Relaxed structures: R-3m CsICl2(01-12) on I-42m Cu2HgSiTe4(103)

4 cells of CsICl2(01-12) on 2 of Cu2HgSiTe4(103), with [2-1-10] along [010]; the film is strained by +0.2% and −1.8% in the plane and +0.8% along its normal. The learned potential PET-MAD placed the film on the substrate, for up to three pairs of terminations. DFT then relaxed up to 6 Å on each side of the interface, with the rest of the substrate held and the rest of the film rigid, and the same atoms of each slab alone.

The interface (40 Cl, 20 Cs, 28 Cu, 14 Hg, 20 I, 14 Si and 56 Te atoms), relaxed in r2SCAN+rVV10:
192
Lattice="6.1213 0 0 0 21.8246 0 0 0 57.6" pbc="T T F"
Te 1.863 9.787 6.824
Te 4.923 20.699 6.824
Te 2.043 5.284 7.298
Te 5.103 16.196 7.298
Cu 3.159 0.348 7.596
Cu 0.099 11.261 7.596
Hg 0.484 7.435 7.913
Hg 3.544 18.347 7.913
Te 1.195 1.51 8.419
Te 4.256 12.423 8.419
Cu 0.477 4.053 8.721
Cu 3.538 14.965 8.721
Si 3.102 10.211 8.966
Si 0.041 21.123 8.966
Cu 2.829 5.99 9.63
Te 4.428 8.099 9.556
Cu 5.889 16.902 9.63
Te 1.367 19.012 9.556
Te 4.631 4.17 10.242
Te 1.57 15.082 10.242
Hg 3.065 1.802 10.575
Hg 0.004 12.715 10.575
Te 1.664 10.469 11.07
Te 4.724 21.381 11.07
Cu 6.104 8.563 11.44
Cu 3.043 19.475 11.44
Te 1.398 6.445 11.716
Te 4.458 17.357 11.716
Si 0 4.408 12.283
Si 3.061 15.321 12.283
Te 1.402 2.365 12.87
Te 4.463 13.277 12.87
Cu 0 0.24 13.11
Cu 3.061 11.152 13.11
Te 4.719 9.243 13.489
Te 1.659 20.155 13.489
Hg 3.061 6.984 13.937
Hg 0 17.896 13.937
Te 4.719 4.725 14.385
Te 1.659 15.637 14.385
Cu 3.061 2.815 14.764
Cu 0 13.727 14.764
Te 4.463 0.69 15.004
Te 1.402 11.602 15.004
Si 0 9.559 15.591
Si 3.061 20.471 15.591
Te 1.402 7.516 16.178
Te 4.463 18.428 16.178
Cu 0 5.391 16.418
Cu 3.061 16.303 16.418
Te 1.659 3.481 16.797
Te 4.719 14.393 16.797
Hg 0 1.222 17.245
Hg 3.061 12.134 17.245
Te 4.719 9.876 17.693
Te 1.659 20.788 17.693
Cu 3.061 7.966 18.072
Cu 0 18.878 18.072
Te 4.463 5.84 18.312
Te 1.402 16.753 18.312
Si 3.061 3.797 18.899
Si 0 14.71 18.899
Te 4.463 1.754 19.486
Te 1.402 12.666 19.486
Cu 0 10.541 19.726
Cu 3.061 21.453 19.726
Te 1.659 8.631 20.105
Te 4.719 19.544 20.105
Hg 0 6.373 20.553
Hg 3.061 17.285 20.553
Te 1.659 4.114 21.001
Te 4.719 15.026 21.001
Cu 0 2.204 21.38
Cu 3.061 13.116 21.38
Te 1.402 0.079 21.62
Te 4.463 10.991 21.62
Si 3.061 8.948 22.207
Si 0 19.86 22.207
Te 4.463 6.905 22.793
Te 1.402 17.817 22.793
Cu 3.061 4.779 23.034
Cu 0 15.692 23.034
Te 4.719 2.87 23.412
Te 1.659 13.782 23.412
Hg 3.018 0.648 23.874
Hg 6.112 11.539 23.86
Te 1.66 9.287 24.318
Te 4.708 20.221 24.295
Cu 0.019 7.371 24.64
Cu 3.111 18.268 24.624
Te 1.396 5.238 24.914
Te 4.473 16.13 24.989
Si 6.109 3.193 25.531
Si 3.057 14.047 25.547
Te 1.419 1.172 26.134
Te 4.473 12.006 26.103
Cu 2.966 9.961 26.426
Cu 5.999 20.96 26.388
Te 1.627 19.076 26.53
Te 4.686 8.037 26.615
Hg 0.43 16.587 26.958
Hg 3.202 5.657 27.054
Te 4.848 3.508 27.695
Te 1.77 14.302 27.713
Cu 3.177 1.573 27.919
Cu 0.083 12.408 27.924
Te 1.544 10.381 28.513
Si 3.125 19.375 28.534
Te 4.604 21.357 28.487
Si 0.051 8.417 28.618
Te 4.204 17.102 28.838
Te 1.107 6.117 29.096
Cl 5.046 13.36 29.777
Cl 2.116 2.382 29.914
Cl 1.788 19.51 30.139
Cl 4.824 8.681 30.194
I 2.515 6.178 31.531
I 3.999 16.849 31.613
I 4.193 12.086 31.858
I 2.768 1.055 32.009
Cs 6.069 3.934 32.791
Cs 0.737 9.531 32.808
Cs 0.789 14.868 32.798
Cs 6.064 20.376 32.777
Cl 3.663 10.577 33.982
Cl 3.179 21.352 34.106
Cl 3.279 4.872 34.266
Cl 3.626 15.739 34.357
Cl 0.286 1.389 34.93
Cl 0.321 6.873 34.934
Cl 0.444 17.776 34.915
Cl 0.453 12.328 34.957
Cs 3.433 2.22 36.625
I 0.373 4.947 36.627
Cs 3.433 7.676 36.625
I 0.373 10.403 36.627
Cs 3.433 13.132 36.625
I 0.373 15.859 36.627
Cs 3.433 18.589 36.625
I 0.373 21.315 36.627
Cl 0.36 3.032 38.311
Cl 0.36 8.488 38.311
Cl 0.36 13.944 38.311
Cl 0.36 19.4 38.311
Cl 3.444 4.992 39.016
Cl 3.444 10.448 39.016
Cl 3.444 15.904 39.016
Cl 3.444 21.36 39.016
Cs 0.372 0.344 40.706
I 3.434 3.071 40.708
Cs 0.372 5.801 40.706
I 3.434 8.527 40.708
Cs 0.372 11.257 40.706
I 3.434 13.983 40.708
Cs 0.372 16.713 40.706
I 3.434 19.439 40.708
Cl 3.421 1.156 42.392
Cl 3.421 6.612 42.392
Cl 3.421 12.068 42.392
Cl 3.421 17.525 42.392
Cl 0.383 3.116 43.097
Cl 0.383 8.572 43.097
Cl 0.383 14.029 43.097
Cl 0.383 19.485 43.097
I 0.373 1.195 44.789
Cs 3.433 3.925 44.787
I 0.373 6.652 44.789
Cs 3.433 9.381 44.787
I 0.373 12.108 44.789
Cs 3.433 14.837 44.787
I 0.373 17.564 44.789
Cs 3.433 20.294 44.787
Cl 0.371 4.742 46.494
Cl 0.371 10.198 46.494
Cl 0.371 15.654 46.494
Cl 0.371 21.11 46.494
Cl 3.432 1.249 47.228
Cl 3.432 6.705 47.228
Cl 3.432 12.161 47.228
Cl 3.432 17.617 47.228
Cs 0.371 2.066 48.813
Cs 0.371 7.522 48.813
Cs 0.371 12.978 48.813
Cs 0.371 18.434 48.813
I 3.426 4.795 48.994
I 3.426 10.251 48.994
I 3.426 15.707 48.994
I 3.426 21.163 48.994
Cl 3.434 2.912 50.663
Cl 3.434 8.368 50.663
Cl 3.434 13.825 50.663
Cl 3.434 19.281 50.663

The strained slab of R-3m CsICl2(01-12) alone (40 Cl, 20 Cs and 20 I atoms), relaxed in r2SCAN+rVV10:
80
Lattice="6.1213 0 0 0 21.8246 0 0 0 33.6" pbc="T T F"
Cl 3.476 3.23 6.884
Cl 3.475 8.686 6.884
Cl 3.476 14.142 6.883
Cl 3.477 19.598 6.883
I 3.474 1.347 8.538
I 3.473 6.803 8.538
I 3.474 12.259 8.538
I 3.474 17.716 8.538
Cs 0.413 4.081 8.715
Cs 0.414 9.536 8.715
Cs 0.413 14.993 8.715
Cs 0.413 20.449 8.715
Cl 3.473 4.881 10.312
Cl 3.474 10.338 10.312
Cl 3.473 15.794 10.312
Cl 3.473 21.25 10.312
Cl 0.415 1.404 11.02
Cl 0.414 6.86 11.021
Cl 0.415 12.316 11.021
Cl 0.414 17.772 11.021
Cs 3.47 2.22 12.718
I 0.411 4.946 12.72
Cs 3.47 7.676 12.718
I 0.411 10.402 12.72
Cs 3.47 13.132 12.718
I 0.411 15.859 12.72
Cs 3.47 18.588 12.718
I 0.411 21.315 12.72
Cl 0.398 3.031 14.404
Cl 0.398 8.488 14.404
Cl 0.398 13.944 14.404
Cl 0.398 19.4 14.404
Cl 3.481 4.992 15.109
Cl 3.481 10.448 15.109
Cl 3.481 15.904 15.109
Cl 3.481 21.36 15.109
Cs 0.41 0.344 16.799
I 3.471 3.071 16.801
Cs 0.41 5.8 16.799
I 3.471 8.527 16.801
Cs 0.41 11.256 16.799
I 3.471 13.983 16.801
Cs 0.41 16.713 16.799
I 3.471 19.439 16.801
Cl 3.458 1.156 18.485
Cl 3.458 6.612 18.485
Cl 3.458 12.068 18.485
Cl 3.458 17.524 18.485
Cl 0.421 3.116 19.19
Cl 0.421 8.572 19.19
Cl 0.421 14.028 19.19
Cl 0.421 19.484 19.19
I 0.411 1.195 20.882
Cs 3.47 3.925 20.881
I 0.411 6.651 20.882
Cs 3.47 9.381 20.881
I 0.411 12.107 20.882
Cs 3.47 14.837 20.881
I 0.411 17.563 20.882
Cs 3.47 20.293 20.881
Cl 0.408 4.742 22.588
Cl 0.408 10.198 22.588
Cl 0.408 15.654 22.588
Cl 0.408 21.11 22.588
Cl 3.47 1.248 23.321
Cl 3.47 6.704 23.321
Cl 3.47 12.161 23.321
Cl 3.47 17.617 23.321
Cs 0.409 2.065 24.906
Cs 0.409 7.521 24.906
Cs 0.409 12.977 24.906
Cs 0.409 18.434 24.906
I 3.464 4.794 25.087
I 3.464 10.25 25.087
I 3.464 15.706 25.087
I 3.464 21.163 25.087
Cl 3.472 2.912 26.756
Cl 3.472 8.368 26.756
Cl 3.472 13.824 26.756
Cl 3.472 19.28 26.756

The interface (40 Cl, 20 Cs, 28 Cu, 14 Hg, 20 I, 14 Si and 56 Te atoms), relaxed in r2SCAN+rVV10:
192
Lattice="6.1213 0 0 0 21.8246 0 0 0 57.6" pbc="T T F"
Te 1.306 1.284 6.67
Te 4.367 12.196 6.67
Te 4.587 8.102 7.485
Te 1.526 19.014 7.485
Si 3.5 10.261 7.806
Si 0.439 21.173 7.806
Te 4.919 4.153 8.306
Te 1.859 15.065 8.306
Hg 3.11 2.075 8.711
Cu 3.493 6.19 8.697
Hg 0.05 12.987 8.711
Cu 0.432 17.103 8.697
Te 1.556 10.506 9.313
Te 4.617 21.419 9.313
Cu 5.99 8.555 9.599
Cu 2.929 19.467 9.599
Te 1.352 6.487 9.947
Te 4.412 17.4 9.947
Si 0.013 4.392 10.495
Si 3.074 15.304 10.495
Te 1.434 2.368 11.049
Te 4.495 13.28 11.049
Cu 6.108 0.267 11.298
Cu 3.048 11.179 11.298
Te 4.694 9.257 11.707
Te 1.633 20.169 11.707
Hg 3.061 6.984 12.144
Hg 0 17.896 12.144
Te 4.719 4.725 12.592
Te 1.659 15.637 12.592
Cu 3.061 2.815 12.971
Cu 0 13.727 12.971
Te 4.463 0.69 13.211
Te 1.402 11.602 13.211
Si 0 9.559 13.798
Si 3.061 20.471 13.798
Te 1.402 7.516 14.385
Te 4.463 18.428 14.385
Cu 0 5.391 14.625
Cu 3.061 16.303 14.625
Te 1.659 3.481 15.004
Te 4.719 14.393 15.004
Hg 0 1.222 15.452
Hg 3.061 12.134 15.452
Te 4.719 9.876 15.9
Te 1.659 20.788 15.9
Cu 3.061 7.966 16.279
Cu 0 18.878 16.279
Te 4.463 5.84 16.519
Te 1.402 16.753 16.519
Si 3.061 3.797 17.106
Si 0 14.71 17.106
Te 4.463 1.754 17.692
Te 1.402 12.666 17.692
Cu 0 10.541 17.933
Cu 3.061 21.453 17.933
Te 1.659 8.631 18.311
Te 4.719 19.544 18.311
Hg 0 6.373 18.76
Hg 3.061 17.285 18.76
Te 1.659 4.114 19.208
Te 4.719 15.026 19.208
Cu 0 2.204 19.587
Cu 3.061 13.116 19.587
Te 1.402 0.079 19.827
Te 4.463 10.991 19.827
Si 3.061 8.948 20.414
Si 0 19.86 20.414
Te 4.463 6.905 21
Te 1.402 17.817 21
Cu 3.061 4.779 21.24
Cu 0 15.692 21.24
Te 4.719 2.87 21.619
Te 1.659 13.782 21.619
Hg 3.061 0.611 22.067
Hg 0 11.523 22.067
Te 1.659 9.264 22.516
Te 4.719 20.177 22.516
Cu 0 7.355 22.894
Cu 3.061 18.267 22.894
Te 1.402 5.229 23.135
Te 4.463 16.142 23.135
Si 0 3.186 23.721
Si 3.061 14.099 23.721
Te 1.415 1.163 24.342
Te 4.482 12.06 24.292
Cu 3.077 9.94 24.535
Cu 6.033 20.922 24.603
Te 4.757 8.026 24.934
Te 1.628 19.025 24.896
Hg 3.133 5.736 25.35
Hg 0.141 16.689 25.266
Te 4.682 3.426 25.833
Te 1.586 14.329 25.784
Te 1.431 10.428 26.431
Cu 5.942 12.495 26.354
Cu 2.841 1.641 26.458
Te 4.369 21.336 26.531
Si 0.143 8.291 26.985
Si 3.017 19.213 27.023
Cu 3.495 14.733 27.319
Cu 0.462 3.824 27.404
Te 4.377 17.107 27.352
Te 1.442 6.168 27.62
Hg 3.638 11.063 28.046
Hg 0.357 0.037 28.308
Te 5.042 13.32 28.6
Te 1.835 2.274 28.741
Cu 3.381 6.851 28.997
Te 4.997 8.741 29.09
Cu 5.927 17.893 29.122
Te 1.719 19.434 29.215
Cl 4.452 0.069 30.841
Cl 3.912 5.505 30.814
Cl 4.846 16.761 30.877
Cl 3.785 10.962 31.346
I 4.291 1.966 32.491
Cs 1.043 4.593 32.612
I 4.005 7.376 32.659
I 4.457 18.534 32.703
Cs 1.281 21.183 32.73
Cs 0.83 10.097 32.765
I 4.104 12.973 32.8
Cs 1.342 15.678 32.806
Cl 4.144 3.872 34.285
Cl 4.041 9.224 34.444
Cl 4.353 15.014 34.41
Cl 4.222 20.366 34.483
Cl 1.133 1.954 35.102
Cl 1.067 7.393 35.118
Cl 1.127 12.862 35.117
Cl 1.197 18.335 35.103
Cs 4.19 1.143 36.799
I 1.131 3.873 36.801
Cs 4.19 6.599 36.799
I 1.131 9.329 36.801
Cs 4.19 12.056 36.799
I 1.131 14.785 36.801
Cs 4.19 17.512 36.799
I 1.131 20.241 36.801
Cl 1.117 0.332 38.485
Cl 1.117 5.788 38.485
Cl 1.117 11.244 38.485
Cl 1.117 16.7 38.485
Cl 4.201 3.828 39.19
Cl 4.201 9.284 39.19
Cl 4.201 14.74 39.19
Cl 4.201 20.196 39.19
I 4.191 0.292 40.882
Cs 1.13 3.019 40.88
I 4.191 5.749 40.882
Cs 1.13 8.475 40.88
I 4.191 11.205 40.882
Cs 1.13 13.931 40.88
I 4.191 16.661 40.882
Cs 1.13 19.387 40.88
Cl 4.178 2.207 42.566
Cl 4.178 7.664 42.566
Cl 4.178 13.12 42.566
Cl 4.178 18.576 42.566
Cl 1.141 0.247 43.271
Cl 1.141 5.703 43.271
Cl 1.141 11.159 43.271
Cl 1.141 16.616 43.271
I 1.131 2.168 44.963
Cs 4.19 4.895 44.961
I 1.131 7.624 44.963
Cs 4.19 10.351 44.961
I 1.131 13.081 44.963
Cs 4.19 15.807 44.961
I 1.131 18.537 44.963
Cs 4.19 21.263 44.961
Cl 1.128 4.078 46.669
Cl 1.128 9.534 46.669
Cl 1.128 14.99 46.669
Cl 1.128 20.446 46.669
Cl 4.19 2.115 47.402
Cl 4.19 7.571 47.402
Cl 4.19 13.027 47.402
Cl 4.19 18.483 47.402
Cs 1.129 1.298 48.987
Cs 1.129 6.754 48.987
Cs 1.129 12.21 48.987
Cs 1.129 17.666 48.987
I 4.184 4.025 49.168
I 4.184 9.481 49.168
I 4.184 14.937 49.168
I 4.184 20.394 49.168
Cl 4.191 0.451 50.837
Cl 4.191 5.907 50.837
Cl 4.191 11.364 50.837
Cl 4.191 16.82 50.837
